Relaxed point defects in La2Ga4O9 (Pbam)

Each is one defect in a periodic cell, named by the atoms that it adds and removes. Nearby atoms may have rearranged, and its site needn't be the most stable one. Unless it was free, the lattice is the bulk crystal's, which may come from another functional.

Ga in place of one La atom (Ga17La7O36, charge -2), relaxed in r2SCAN:
60
Lattice="7.7461 0 5.8752 -7.7461 0 5.8752 0 -8.6924 5.8752" pbc="T T T"
Ga 1.037 -3.016 2.857
O -1.164 -0.596 2.958
O -3.189 -2.261 4.415
O 0.675 -2.089 4.426
Ga -0.029 -0.081 4.422
O -2.687 -4.757 5.822
O 2.817 -3.895 5.778
La -1.175 -2.894 5.836
O -1.265 -0.547 5.927
O 6.593 -0.366 5.946
Ga 1.301 -5.977 5.964
La 2.687 -1.645 6.005
La -5.051 -1.492 5.985
O 2.968 -6.126 7.221
Ga 3.912 -4.36 7.314
O 4.787 -2.562 7.266
O -3.087 -2.474 7.308
O -6.928 -1.846 7.303
Ga 0.026 -8.584 7.422
Ga -3.898 -4.316 7.361
O 0.627 -2.166 7.371
Ga -0.015 -0.096 7.408
O -0.854 -6.741 7.482
O 3.857 -0.081 7.917
Ga 2.79 -7.249 8.682
Ga 4.941 -1.41 8.696
Ga -2.846 -1.257 8.699
O 5.023 -4.963 8.796
O -2.655 -4.814 8.812
O 2.719 -3.729 8.772
O 1.201 -8.156 8.897
O -5.02 -3.787 8.851
O -1.114 -0.656 8.866
Ga -1.056 -5.743 9.009
Ga 1.044 -2.99 8.979
O 0.018 -4.368 9.749
O 6.754 -6.853 10.21
O -4.364 -6.574 10.222
Ga -3.96 -4.663 10.231
Ga 3.806 -4.395 10.222
O 3.121 -6.371 10.281
O -0.808 -6.919 10.415
O 0.877 -1.772 10.367
O -3.245 -1.729 10.404
La -1.184 -2.711 11.595
O -2.546 -4.842 11.669
O 2.587 -3.894 11.712
O 1.217 -8.367 11.794
O -6.475 -8.069 11.801
La 1.081 -5.901 11.761
La -2.697 -7.208 11.921
La 5.084 -7.144 11.861
O 3.066 -6.169 13.146
O -0.759 -6.893 13.178
O -3.843 -8.572 13.788
O 0.019 -4.404 13.896
Ga 2.851 -7.376 14.53
Ga -1.037 -5.757 14.626
O 1.191 -8.128 14.678
Ga 0.032 -8.543 16.175

Ga in place of one La atom (Ga17La7O36, charge -1, atomic moments summing to 0.7 μB), loosely relaxed in r2SCAN:
60
Lattice="7.7461 0 5.8752 -7.7461 0 5.8752 0 -8.6924 5.8752" pbc="T T T"
O -1.165 -0.616 2.842
O -3.031 -2.58 4.429
O 0.645 -2.116 4.357
Ga -0.096 -0.09 4.353
Ga 1.652 -6.064 5.834
O 2.603 -3.906 5.844
La -4.929 -1.522 5.834
O -2.639 -4.833 5.852
La -1.14 -2.964 5.857
La 2.559 -1.651 5.87
O -1.318 -0.577 5.855
O 6.625 -0.342 5.857
O 2.992 -6.144 7.231
O -6.855 -1.756 7.224
Ga 3.831 -4.28 7.336
O -3.063 -2.56 7.266
O 4.521 -2.22 7.304
Ga 0.089 -8.542 7.357
O -0.787 -6.701 7.426
Ga -3.882 -4.413 7.356
O 0.629 -2.129 7.368
Ga -0.101 -0.08 7.354
Ga -6.714 -2.966 8.618
Ga 2.826 -7.316 8.662
O 5.008 -4.958 8.727
Ga -2.844 -1.364 8.657
O -2.708 -4.909 8.835
O -5.072 -3.804 8.76
O 2.685 -3.765 8.82
O 1.194 -8.141 8.886
Ga -4.919 -7.322 8.912
Ga 4.915 -1.38 8.916
O -1.18 -0.599 8.856
Ga -1.042 -5.724 8.959
Ga 1.015 -2.988 8.978
O -3.86 -8.686 9.672
O -0.019 -4.35 9.743
O 6.955 -6.704 10.158
Ga 3.869 -4.421 10.214
Ga -3.898 -4.268 10.234
O 3.191 -6.452 10.26
O -4.719 -6.163 10.349
O -3.258 -2.19 10.272
O -0.834 -6.911 10.368
O 0.856 -1.77 10.361
O 1.161 -8.409 11.733
O -6.425 -8.02 11.724
La -2.75 -7.181 11.737
La 5.215 -7.098 11.733
La 1.149 -5.989 11.711
O -2.642 -4.674 11.725
O 2.631 -4.011 11.72
La -1.115 -2.72 11.748
O -0.804 -6.884 13.084
O 3.203 -6.458 13.189
O -0.067 -4.288 13.731
O -3.848 -8.654 13.767
Ga -1.041 -5.715 14.503
O 1.195 -8.151 14.579
Ga 0.073 -8.547 16.1
